Relaxed crystal structures

YB3O6 (C2), relaxed in HSE06:
{"group": "C2", "cell": {"a": 6.209, "b": 5.992, "c": 6.722, "beta": 97.56}, "sites": [["Y", "2b", 0, 0.69, 0.5], ["B", "2a", 0, -0.1564, 0], ["B", "4c", 0.722, 0.0324, 0.1948], ["O", "4c", 0.8205, -0.0186, 0.0367], ["O", "4c", 0.5678, 0.203, 0.178], ["O", "4c", 0.7492, -0.0586, 0.3849]]}

AlB3O6 (C2), relaxed in HSE06:
{"group": "C2", "cell": {"a": 6.039, "b": 6.023, "c": 5.847, "beta": 91.86}, "sites": [["Al", "2b", 0, 0.69, 0.5], ["B", "2a", 0, -0.2727, 0], ["B", "4c", 0.7169, -0.0745, 0.224], ["O", "4c", 0.8073, -0.1419, 0.0309], ["O", "4c", 0.5463, 0.0856, 0.2103], ["O", "4c", 0.7696, -0.1368, 0.4397]]}

Al3BO6 (Pmn21), relaxed in HSE06:
{"group": "Pmn2_1", "cell": {"a": 8.123, "b": 4.789, "c": 4.292}, "sites": [["Al", "2a", 0, 0.2418, 0.98], ["Al", "4b", 0.1966, 0.7671, 0.0063], ["B", "2a", 0, 0.5917, 0.4166], ["O", "2a", 0, 0.5828, 0.7489], ["O", "2a", 0, 0.8579, 0.2416], ["O", "4b", 0.1445, 0.436, 0.2728], ["O", "4b", 0.3313, 0.9167, 0.2905]]}

Al3BO6 (P21), relaxed in HSE06:
{"group": "P2_1", "cell": {"a": 5.526, "b": 4.292, "c": 7.055, "beta": 101.12}, "sites": [["Al", "2a", 0.929, -0.0165, 0.6452], ["Al", "2a", 0.4008, -0.0098, 0.6539], ["Al", "2a", 0.7603, 1, 0.04], ["B", "2a", 0.6961, 0.42, 0.7837], ["O", "2a", 0.6944, 0.7564, 0.7861], ["O", "2a", 0.6427, 0.2625, 0.5864], ["O", "2a", 0.9335, 0.2728, 0.8768], ["O", "2a", 0.5064, 0.2721, 0.8794], ["O", "2a", 0.146, 0.2299, 0.5552], ["O", "2a", 0.8033, 0.2753, 0.2278]]}

Al3BO6 (P-1), relaxed in HSE06:
{"group": "P-1", "cell": {"a": 6.181, "b": 5.527, "c": 5.598, "alpha": 89.88, "beta": 105.83, "gamma": 77.11}, "sites": [["Al", "2i", 0.1867, 0.956, 0.8], ["Al", "2i", 0.6924, 0.822, 0.6731], ["Al", "2i", 0.6755, 0.3369, 0.6719], ["B", "2i", 0.1309, 0.4662, 0.8436], ["O", "2i", 0.3017, 0.9271, 0.1184], ["O", "2i", 0.2935, 0.4247, 0.0743], ["O", "2i", 0.0234, 0.2743, 0.7521], ["O", "2i", 0.0278, 0.7143, 0.7525], ["O", "2i", 0.3359, 0.9184, 0.57], ["O", "2i", 0.3541, 0.4071, 0.5515]]}

Al3BO6 (P63/m), relaxed in HSE06:
{"group": "P6_3/m", "cell": {"a": 8.436, "c": 2.926}, "sites": [["Al", "6h", 0.3254, 0.3379, 0.75], ["B", "2c", "1/3", "2/3", 0.25], ["O", "6h", 0.4038, 0.5496, 0.25], ["O", "6h", 0.3126, 0.2092, 0.25]]}
